Relaxed structures: R-3m RbLaSe2(0001) on P212121 BaGeO3(001)

8 cells of RbLaSe2(0001) on 5 of BaGeO3(001), with [1-100] along [110]; the film is strained by +0.7% and −4.9% in the plane and +1.9% along its normal. The learned potential PET-MAD placed the film on the substrate, for up to three pairs of terminations. DFT then relaxed up to 6 Å on each side of the interface, with the rest of the substrate held and the rest of the film rigid, and the same atoms of each slab alone.

The interface (30 Ba, 30 Ge, 24 La, 90 O, 24 Rb and 48 Se atoms), relaxed in r2SCAN+rVV10:
246
Lattice="4.5937 5.7 0 -13.7812 11.4001 0 0 0 56" pbc="T T F"
O -3.515 5.239 6.6
O 1.078 5.239 6.6
O -12.703 10.939 6.6
O -8.109 10.939 6.6
O -3.515 10.939 6.6
Ba -5.884 6.708 7.003
Ba -1.291 6.708 7.003
Ba 3.303 6.708 7.003
Ba -10.478 12.408 7.003
Ba -5.884 12.408 7.003
O 1.075 2.298 7.531
O -8.113 7.998 7.531
O -3.519 7.998 7.531
O 1.075 7.998 7.531
O -8.113 13.698 7.531
Ge -3.809 3.985 7.715
Ge 0.784 3.985 7.715
Ge -8.403 9.685 7.715
Ge -3.809 9.685 7.715
Ge -8.403 15.385 7.715
O -1.013 4.011 8.054
O -10.2 9.711 8.054
O -5.606 9.711 8.054
O -1.013 9.711 8.054
O -10.2 15.411 8.054
O -3.312 4.425 9.415
O 1.281 4.425 9.415
O -7.906 10.125 9.415
O -3.312 10.125 9.415
O -7.906 15.825 9.415
Ge -1.535 4.561 9.683
Ge 3.059 4.561 9.683
Ge -10.722 10.261 9.683
Ge -6.128 10.261 9.683
Ge -1.535 10.261 9.683
O -5.834 6.267 9.767
O -1.24 6.267 9.767
O 3.354 6.267 9.767
O -10.428 11.967 9.767
O -5.834 11.967 9.767
Ba 0.997 1.797 10.488
Ba -8.19 7.496 10.488
Ba -3.597 7.497 10.488
Ba 0.997 7.496 10.488
Ba -8.19 13.197 10.488
O -1.189 3.496 10.987
O -10.376 9.196 10.987
O -5.782 9.196 10.987
O -1.189 9.196 10.987
O -10.376 14.896 10.987
O -3.424 6.344 12.861
O 1.17 6.344 12.861
O -12.611 12.044 12.861
O -8.018 12.044 12.861
O -3.424 12.044 12.861
Ba -5.633 4.665 13.338
Ba -1.04 4.665 13.338
Ba 3.554 4.665 13.338
Ba -10.227 10.365 13.338
Ba -5.633 10.365 13.338
O -3.398 3.449 13.992
O 1.196 3.449 13.992
O -7.992 9.149 13.992
O -3.398 9.149 13.992
O -7.992 14.849 13.992
Ge -7.7 7.454 14.141
Ge -3.106 7.454 14.141
Ge 1.488 7.454 14.141
Ge -12.293 13.154 14.141
Ge -7.7 13.154 14.141
O -1.322 1.648 14.458
O -5.915 7.348 14.458
O -1.322 7.348 14.458
O -10.509 13.048 14.458
O -5.915 13.048 14.458
O -8.212 6.902 15.783
O -3.618 6.902 15.783
O 0.975 6.902 15.783
O -12.806 12.602 15.783
O -8.212 12.602 15.783
Ge -0.809 1.097 16.1
Ge -5.403 6.797 16.1
Ge -0.809 6.797 16.1
Ge -9.997 12.497 16.1
Ge -5.403 12.497 16.1
O -5.695 5.101 16.249
O -1.101 5.101 16.249
O 3.493 5.101 16.249
O -10.289 10.802 16.249
O -5.695 10.802 16.249
Ba -3.337 3.885 16.904
Ba 1.257 3.885 16.904
Ba -7.93 9.585 16.904
Ba -3.337 9.585 16.904
Ba -7.93 15.285 16.904
O -1.127 2.206 17.38
O -5.721 7.906 17.38
O -1.127 7.906 17.38
O -10.315 13.606 17.38
O -5.721 13.606 17.38
O -3.486 5.046 19.253
O 1.102 5.006 19.274
O -12.696 10.739 19.266
O -8.061 10.729 19.263
O -3.474 10.73 19.261
Ba 3.245 6.687 19.744
Ba -5.889 12.409 19.739
Ba -1.303 6.747 19.763
Ba -5.88 6.781 19.781
Ba -10.484 12.48 19.774
O 0.992 2.218 20.459
Ge -3.833 3.96 20.543
O -8.166 7.948 20.48
O -3.501 7.954 20.535
O 1.031 7.955 20.47
O -8.085 13.668 20.519
Ge 0.719 3.925 20.556
Ge -8.439 9.656 20.556
Ge -3.801 9.656 20.564
Ge -8.414 15.369 20.575
O -1.054 4.139 20.807
O -5.592 9.763 20.797
O -1.022 9.845 20.796
O -10.204 9.891 20.818
O -10.203 15.423 20.837
O 1.236 4.411 22.206
O -3.34 4.52 22.18
O -7.9 10.176 22.191
O -3.294 10.258 22.185
O -7.88 15.971 22.191
Ge -1.557 4.53 22.502
Ge 3.028 4.483 22.515
Ge -6.108 10.22 22.471
Ge -10.664 10.283 22.534
Ge -1.492 10.268 22.486
O 3.29 6.185 22.618
O -5.829 11.91 22.664
O -5.778 6.23 22.814
O -10.374 11.951 22.832
O -1.218 6.177 22.864
Ba 0.898 1.671 23.209
Ba -8.226 7.429 23.323
Ba -8.072 13.299 23.284
Ba 1.031 7.485 23.421
Ba -3.524 7.602 23.44
O -1.268 3.224 23.565
O -10.357 8.981 23.584
O -5.788 9.017 23.634
O -1.196 9.021 23.616
O -10.426 14.677 23.665
Rb -5.326 5.182 25.735
Rb -0.361 4.5 25.82
Rb -7.125 10.1 25.855
Rb -10.554 12.941 25.887
Se 0.684 2.082 27.749
Se 1.284 6.448 27.728
Se -2.822 4.966 27.82
Se -6.199 7.705 27.8
Se -5.6 12.094 27.801
Se -9.005 14.924 27.834
Se -2.229 9.173 27.874
Se -9.618 10.622 27.888
La -1.784 2.613 29.45
La 2.273 4.065 29.41
La -1.201 6.891 29.444
La -4.656 9.719 29.448
La -8.663 8.281 29.495
La -12.104 11.152 29.492
La -8.062 12.601 29.503
La -5.245 5.434 29.59
Se -0.203 4.544 31.09
Se 3.789 5.99 31.113
Se -7.105 10.231 31.144
Se -10.569 13.132 31.12
Se -3.665 7.392 31.153
Se 0.368 8.791 31.155
Se -3.126 11.649 31.171
Se -6.523 14.535 31.167
Rb 0.765 2.224 33.49
Rb -2.68 5.074 33.49
Rb 1.339 6.499 33.49
Rb -6.126 7.924 33.49
Rb -2.106 9.349 33.49
Rb -9.571 10.774 33.49
Rb -5.551 12.199 33.49
Rb -8.997 15.049 33.49
Se -1.731 2.683 35.848
Se 2.288 4.108 35.848
Se -5.176 5.533 35.848
Se -1.157 6.958 35.848
Se -8.622 8.383 35.848
Se -4.602 9.808 35.848
Se -12.067 11.233 35.848
Se -8.048 12.658 35.848
La -0.191 4.6 37.506
La 3.829 6.025 37.506
La -3.636 7.45 37.506
La 0.383 8.875 37.506
La -7.081 10.3 37.506
La -3.062 11.725 37.506
La -10.527 13.15 37.506
La -6.507 14.575 37.506
Se 0.773 2.241 39.168
Se -2.672 5.091 39.168
Se 1.347 6.516 39.168
Se -6.118 7.941 39.168
Se -2.098 9.366 39.168
Se -9.563 10.791 39.168
Se -5.543 12.216 39.168
Se -8.989 15.066 39.168
Rb -1.723 2.699 41.523
Rb 2.296 4.123 41.523
Rb -5.169 5.549 41.523
Rb -1.149 6.974 41.523
Rb -8.614 8.399 41.523
Rb -4.595 9.824 41.523
Rb -12.059 11.249 41.523
Rb -8.04 12.674 41.523
Se -0.2 4.583 43.882
Se 3.82 6.008 43.882
Se -3.645 7.433 43.882
Se 0.374 8.858 43.882
Se -7.091 10.283 43.882
Se -3.071 11.708 43.882
Se -10.536 13.133 43.882
Se -6.516 14.558 43.882
La 0.766 2.228 45.533
La -2.679 5.078 45.533
La 1.362 6.532 45.536
La -6.124 7.928 45.533
La -2.083 9.382 45.536
La -9.569 10.778 45.533
La -5.528 12.232 45.536
La -8.974 15.082 45.536
Se -1.703 2.74 47.172
Se 2.325 4.176 47.196
Se -5.149 5.59 47.172
Se -1.121 7.026 47.196
Se -8.594 8.441 47.172
Se -4.566 9.876 47.196
Se -12.039 11.291 47.172
Se -8.011 12.726 47.196
Rb -0.154 4.689 49.233
Rb -3.599 7.539 49.233
Rb -7.044 10.389 49.233
Rb -10.49 13.239 49.233

The strained slab of R-3m RbLaSe2(0001) alone (24 La, 24 Rb and 48 Se atoms), relaxed in r2SCAN+rVV10:
96
Lattice="4.5937 5.7 0 -13.7812 11.4001 0 0 0 38.4" pbc="T T F"
Rb -0.388 4.48 7.543
Rb -5.34 5.344 7.462
Rb -7.11 10.038 7.546
Rb -10.652 12.946 7.528
Se 0.641 2.078 9.51
Se -9.659 10.598 9.51
Se -2.851 4.912 9.559
Se 1.232 6.349 9.556
Se -6.217 7.701 9.564
Se -2.216 9.184 9.598
Se -5.639 12.034 9.554
Se -9.099 14.888 9.553
La -1.825 2.563 11.204
La 2.22 4.015 11.203
La -1.239 6.858 11.188
La -8.709 8.257 11.204
La -4.673 9.699 11.196
La -12.154 11.115 11.18
La -8.112 12.562 11.201
La -5.27 5.404 11.341
Se -0.269 4.505 12.857
Se 3.777 5.946 12.857
Se -3.697 7.371 12.896
Se 0.324 8.759 12.901
Se -7.156 10.202 12.859
Se -3.159 11.643 12.902
Se -10.602 13.052 12.852
Se -6.571 14.505 12.857
Rb 0.724 2.186 15.215
Rb -2.721 5.036 15.215
Rb 1.299 6.461 15.215
Rb -6.166 7.886 15.215
Rb -2.147 9.311 15.215
Rb -9.612 10.736 15.215
Rb -5.592 12.161 15.215
Rb -9.037 15.011 15.215
Se -1.772 2.645 17.574
Se 2.248 4.07 17.574
Se -5.217 5.495 17.574
Se -1.198 6.92 17.574
Se -8.662 8.345 17.574
Se -4.643 9.77 17.574
Se -12.108 11.195 17.574
Se -8.088 12.62 17.574
La -0.231 4.562 19.232
La 3.788 5.987 19.232
La -3.677 7.412 19.232
La 0.343 8.837 19.232
La -7.122 10.262 19.232
La -3.102 11.687 19.232
La -10.567 13.112 19.232
La -6.548 14.537 19.232
Se 0.733 2.204 20.894
Se -2.713 5.054 20.894
Se 1.307 6.479 20.894
Se -6.158 7.904 20.894
Se -2.139 9.329 20.894
Se -9.603 10.754 20.894
Se -5.584 12.179 20.894
Se -9.029 15.029 20.894
Rb -1.764 2.661 23.249
Rb 2.256 4.086 23.249
Rb -5.209 5.511 23.249
Rb -1.19 6.936 23.249
Rb -8.655 8.361 23.249
Rb -4.635 9.786 23.249
Rb -12.1 11.211 23.249
Rb -8.08 12.636 23.249
Se -0.24 4.545 25.607
Se 3.779 5.97 25.607
Se -3.686 7.395 25.607
Se 0.334 8.82 25.607
Se -7.131 10.245 25.607
Se -3.112 11.67 25.607
Se -10.576 13.095 25.607
Se -6.557 14.52 25.607
La 0.726 2.19 27.259
La -2.72 5.04 27.259
La 1.322 6.495 27.262
La -6.165 7.89 27.259
La -2.124 9.345 27.262
La -9.61 10.741 27.259
La -5.569 12.195 27.262
La -9.014 15.045 27.262
Se -1.744 2.703 28.898
Se 2.284 4.139 28.922
Se -5.189 5.553 28.898
Se -1.161 6.989 28.922
Se -8.634 8.403 28.898
Se -4.606 9.839 28.922
Se -12.08 11.253 28.898
Se -8.052 12.689 28.922
Rb -0.194 4.652 30.959
Rb -3.64 7.502 30.959
Rb -7.085 10.352 30.959
Rb -10.53 13.202 30.959
